Computed properties of CdNi2Br6 (P-31m)

CdNi2Br6 was built from CdMn2Br6 (P-31m; itself a constructed crystal) by replacing Mn by Ni.

Method
rVV10: plane-wave DFT (our DFT code), gave the structure
HSE06: hybrid DFT (our DFT code), at the rVV10 geometry
PBEsol+SOC: plane-wave DFT (VASP), at the rVV10 geometry

Computing times, on virtual CPUs of a shared AMD EPYC server
Method | k-points | One run
rVV10 (our DFT code) | 5×5×5 | 43 s on 1 CPU
PBEsol+SOC (VASP) | 5×5×5 | not given
r2SCAN+rVV10 (our DFT code) | 5×5×5 | 26 s on 2 CPUs
TM (VASP) | 5×5×5 | not given
HSE06 (our DFT code) | 5×5×5 | 44 s on 8 CPUs
DD-RSH-CAM (our DFT code) | 3×3×3 | 69 s on 2 CPUs
HSE06 (VASP) | 6×6×6 | not given
HSE06+BSE (VASP) | 4×4×4 | not given
PBEsol+DMFT (w2dynamics) | 6×6×6 | not given
One run is the wall time to compute the 9-atom cell from scratch, at fixed geometry with those k-points, plus any analysis of its bands, orbitals and charges, which differs between methods. HSE06 (VASP) takes its exact exchange from every second k-point along each axis. One run of DD-RSH-CAM (our DFT code) leaves out the run for its permittivity. The time of a method with +BSE in its name includes its semilocal bands and screening, but not the run whose gap it borrows. DMFT's k-points and times are for primitive cells, which can have fewer atoms, and one run covers its bands and all the iterations of its loop.

The formation energy's elemental references include the Br2 molecule. Bulk CdNi2Br6 was computed with parallel spins. At its relaxed geometry under rVV10, the lower of two antiparallel starts ends within 15 meV per magnetic atom, so the true order is left open. The geometry comes from the rVV10 functional, which tends to make lattice constants too large, by up to about 3%.

Properties
Band gap (eV): rVV10 gives 0.88, HSE06 gives 3.50, PBEsol+SOC gives 0.69
Formation energy (eV/atom): rVV10 gives −0.803
Spin moment per atom (μB): rVV10 gives 0.44, HSE06 gives 0.44, PBEsol+SOC gives 0.44
Volume per atom (Å³): rVV10 gives 25.89
Bulk modulus (GPa): rVV10 gives 27

In rVV10 the valence edge is mainly Br p and Ni d; the conduction edge is mainly Ni d. The hybrid DD-RSH-CAM in our DFT code disagrees on the band gap, giving 4.99 eV. Local-orbital LDA in the program SIESTA disagrees on the volume per atom, giving 23.17 Å³. Dynamical mean-field theory (PBEsol+DMFT in w2dynamics; U = 8.9 eV and J = 0.93 eV on Ni d; a static U of 3 eV on Br p) describes the paramagnet at 600 K. Such results depend on U and J, and a gap is typically 0.6 eV off. The paramagnet is an insulator, whose states are 46% Ni d just below the gap and 0% just above. It has a gap of about 3.4 eV and unscreened d moments of up to 1.9 μB. Excitons were added by the Bethe-Salpeter equation (HSE06+BSE, in VASP), on r2SCAN bands moved rigidly to the gap of HSE06. In tests, such excitons' binding energies lay 10 to 90% above those of published calculations. The ions are held still. In a polar crystal their screening weakens the real binding, at times severalfold if it is well under 1 eV. In a magnet the binding energy is rough, and excitons that flip a spin are left out. HSE06's gap is often 1 to 3 eV too narrow in a wide-gap crystal, and about 1 eV in a thin film, which puts the excitons too low by as much, and an index up to 15% too high. In HSE06+BSE, the lowest direct exciton's binding energy is 3.10 eV and the lowest bright exciton's energy is 2.99 eV. The binding energy counts from the smallest direct gap, and that exciton is dark or weak.

Stability
At 0 K, rVV10 finds no imaginary vibration at the zone centre.

Structure
The crystal is trigonal (P-31m). Its primitive cell in extended XYZ format, in Å:
9
Lattice="6.621 0 0 -3.3105 5.734 0 0 0 6.1378" pbc="T T T"
Ni 0 3.823 0
Ni 3.311 1.911 0
Br 2.367 0 1.48
Br 4.254 0 4.658
Br -1.184 2.05 1.48
Br -2.127 3.684 4.658
Br 2.127 3.684 1.48
Br 1.184 2.05 4.658
Cd 0 0 0